Relaxed surfaces of Mg3SSe2 (Cc)

Miller indices refer to the conventional cell with roughly a = 7.1 Å, b = 12.4 Å, c = 7.1 Å, beta = 109.5°. A slab's termination, or an adsorbate's site, needn't be the most stable one. Unless it was free, the lattice is the bulk crystal's, which may come from another functional.

A (010) slab (12 Mg, 4 S and 8 Se atoms), relaxed in r2SCAN+rVV10 with the first 8 atoms held:
24
Lattice="7.1382 0 0 2.3732 6.7373 0 0 0 24.7214" pbc="T T F"
Mg 5.904 4.185 11.213
Se 3.572 0.003 11.323
Se 1.19 3.371 11.262
Mg 1.148 0.817 11.372
Se 4.755 3.363 13.349
S 7.135 -0.001 13.38
Mg 4.805 0.795 13.429
Mg 2.366 4.283 13.35
Se 3.655 0.055 7.008
S 1.216 3.389 7.149
Mg 1.453 1.074 7.535
Mg 6.253 4.381 7.6
Mg 2.41 4.151 9.104
Mg 4.719 0.898 9.163
S 4.747 3.365 9.204
Se 9.485 6.712 9.252
Mg 1.203 0.768 15.418
Se 8.294 3.342 15.395
S 5.93 6.731 15.394
Mg 5.904 4.266 15.499
Mg 4.985 1.019 17.056
Mg 2.62 4.376 17.157
Se 0.077 0.067 17.595
Se 4.846 3.424 17.66

A (010) slab (12 Mg, 4 S and 8 Se atoms), relaxed in r2SCAN+rVV10:
24
Lattice="7.1382 0 0 2.3732 6.7373 0 0 0 24.7823" pbc="T T F"
Se 1.22 3.397 7.07
S 5.93 6.725 7.155
Mg 1.452 0.973 7.57
Mg 6.153 4.417 7.608
Mg 4.669 0.781 9.142
Mg 2.261 4.131 9.276
Se 9.449 6.692 9.309
Se 4.694 3.326 9.357
S 8.27 3.332 11.341
Se 5.893 6.696 11.315
Mg 1.125 0.874 11.4
Mg 5.936 4.127 11.477
Mg 2.367 4.127 13.306
Mg 4.694 0.874 13.383
S 4.701 3.332 13.441
Se 9.462 6.696 13.468
Se 8.263 3.326 15.425
Mg 5.83 4.131 15.507
Se 5.88 6.692 15.474
Mg 1.099 0.781 15.641
Mg 5.021 0.973 17.212
Mg 2.584 4.417 17.175
S 9.499 6.725 17.628
Se 4.789 3.397 17.712

A (101) slab (30 Mg, 10 S and 20 Se atoms), relaxed in r2SCAN+rVV10 with the first 12 atoms held:
60
Lattice="11.6558 0 0 0 12.3789 0 0 0 22.7017" pbc="T T F"
S 2.91 1.008 11.349
Mg 4.322 3.016 11.348
Mg 10.149 3.174 11.348
S 8.738 5.182 11.349
Mg 4.403 7.227 11.286
Se 2.917 9.315 11.35
Se 8.744 9.254 11.35
Mg 10.231 11.342 11.286
Se 8.736 1.038 11.355
Se 2.908 5.152 11.355
Mg 10.208 7.148 11.416
Mg 4.381 11.421 11.416
Se 2.762 1.039 7.087
Se 8.59 5.151 7.087
Se 2.821 9.242 7.052
Se 8.649 9.326 7.052
S 8.73 1.003 7.196
S 2.902 5.186 7.196
Mg 4 3.136 7.58
Mg 9.827 3.053 7.58
Mg 4.085 7.181 7.65
Mg 9.865 7.226 7.556
Mg 4.037 11.342 7.556
Mg 9.912 11.387 7.65
Mg 7.345 1.028 9.168
Mg 1.517 5.162 9.168
Mg 7.281 9.218 9.201
Mg 1.453 9.35 9.201
Mg 1.484 0.966 9.297
Se 0.023 3.084 9.29
Se 5.851 3.105 9.29
Mg 7.312 5.223 9.297
Se 0.015 7.228 9.308
S 5.854 7.214 9.301
Se 5.843 11.34 9.308
S 0.026 11.355 9.301
Mg 1.537 1.037 13.418
Se 0.018 3.11 13.41
Se 5.846 3.079 13.41
Mg 7.365 5.153 13.418
Se 5.867 7.231 13.387
S 11.654 7.211 13.409
Se 0.039 11.337 13.387
S 5.827 11.358 13.409
Mg 7.284 0.961 13.519
Mg 1.456 5.229 13.519
Mg 1.451 9.203 13.495
Mg 7.279 9.365 13.495
Mg 9.819 3.024 15.116
Mg 3.991 3.166 15.116
Mg 4.036 7.168 15.115
Mg 9.903 7.242 15.076
Mg 4.075 11.327 15.076
Mg 9.864 11.401 15.115
S 8.657 1.008 15.507
S 2.829 5.182 15.507
Se 2.828 1.031 15.612
Se 8.656 5.158 15.612
Se 2.816 9.258 15.648
Se 8.643 9.31 15.648

A (13-3) slab (30 Mg, 10 S and 20 Se atoms), relaxed in r2SCAN+rVV10 with the first 12 atoms held:
60
Lattice="12.3738 0 0 4.1282 11.6705 0 0 0 22.7169" pbc="T T F"
S 11.85 0.746 11.35
Mg 5.616 5.11 11.282
Se 11.853 6.585 11.342
Se 3.632 0.707 11.372
Se 7.73 0.73 11.357
Mg 9.809 5.05 11.434
Mg 13.98 5.154 11.365
S 3.626 6.547 11.374
Se 7.738 6.556 11.364
Mg 9.816 10.842 11.356
Mg 5.607 10.998 11.355
Mg 13.987 10.981 11.371
Se 3.633 0.817 7.067
Se 7.71 0.817 7.065
Se 3.617 6.639 7.099
Se 7.757 6.659 7.067
S 11.867 0.803 7.242
S 11.845 6.65 7.206
Mg 5.694 5.381 7.619
Mg 9.853 5.455 7.616
Mg 13.857 5.479 7.598
Mg 9.799 11.19 7.64
Mg 5.641 11.307 7.592
Mg 13.967 11.327 7.607
Mg 3.686 2.183 9.219
Mg 7.655 2.193 9.21
Mg 7.801 8.025 9.219
Mg 11.804 8.033 9.186
Mg 11.872 2.103 9.273
Se 1.565 3.625 9.306
S 5.667 3.649 9.304
Se 9.793 3.599 9.319
Mg 3.617 7.926 9.297
Se 5.674 9.46 9.308
S 9.804 9.455 9.319
Se 13.932 9.46 9.304
Mg 11.805 2.153 13.415
Se 1.541 3.621 13.42
Se 5.684 3.646 13.397
S 9.808 3.602 13.414
Se 5.671 9.465 13.419
S 9.803 9.461 13.388
Se 13.934 9.45 13.426
Mg 3.627 2.132 13.538
Mg 7.789 2.189 13.508
Mg 3.623 7.922 13.451
Mg 7.802 8.032 13.502
Mg 11.797 8.028 13.504
Mg 9.771 11.24 15.027
Mg 9.81 5.342 15.094
Mg 5.654 5.495 15.107
Mg 13.951 5.476 15.127
Mg 5.711 11.316 15.128
Mg 13.934 11.261 15.175
S 3.641 0.733 15.502
S 3.613 6.616 15.479
Se 11.868 0.889 15.632
Se 7.704 0.816 15.653
Se 7.775 6.66 15.652
Se 11.839 6.663 15.656

A (33-1) slab (30 Mg, 10 S and 20 Se atoms), relaxed in r2SCAN+rVV10 with the first 12 atoms held:
60
Lattice="7.146 0 0 0.0141 20.1981 0 0 0 22.7003" pbc="T T F"
Mg 2.595 2.553 11.336
S 0.279 3.367 11.333
Mg 0.225 5.83 11.332
Mg 0.347 16.022 11.29
Se 5.066 16.829 11.345
Mg 5.103 19.388 11.285
Se 2.67 20.194 11.325
S 5.087 6.733 11.357
Mg 5.118 9.196 11.405
Se 2.716 10.095 11.356
Mg 2.739 12.652 11.416
Se 0.311 13.463 11.352
Se 0.189 3.248 7.073
Se 4.941 6.687 7.059
Se 5.05 16.808 7.067
Se 2.626 20.099 7.059
S 2.613 10.097 7.181
S 0.287 13.461 7.203
Mg 0.014 5.679 7.539
Mg 2.435 2.322 7.559
Mg 4.721 9.105 7.567
Mg 2.357 12.405 7.613
Mg 4.878 19.22 7.627
Mg 0.087 15.775 7.651
Mg 1.534 9.285 9.181
Mg 6.298 12.666 9.175
Mg 3.842 16.069 9.184
Mg 1.464 19.316 9.192
S 6.293 0.005 9.307
Mg 6.324 2.473 9.285
Se 3.917 3.376 9.305
Mg 3.944 5.943 9.285
Se 1.498 6.723 9.288
Se 6.264 10.108 9.288
Se 3.886 13.509 9.285
S 1.505 16.851 9.287
Se 6.282 0.009 13.4
Mg 6.326 2.569 13.42
Se 3.896 3.394 13.385
Mg 3.937 5.958 13.425
Se 1.493 6.752 13.368
S 6.26 10.117 13.379
S 3.905 13.466 13.417
Se 1.533 16.814 13.423
Mg 1.447 9.318 13.487
Mg 6.212 12.586 13.468
Mg 3.933 15.928 13.506
Mg 1.561 19.37 13.52
Mg 2.462 2.261 15.126
Mg 4.834 9.135 15.061
Mg 2.427 12.497 15.064
Mg 7.103 15.79 15.101
Mg 4.76 19.094 15.067
Mg 0.067 5.692 15.152
S 5.002 16.781 15.495
S 2.689 20.137 15.508
Se 0.246 3.266 15.631
Se 5.002 6.72 15.61
Se 2.61 10.088 15.62
Se 0.172 13.377 15.628
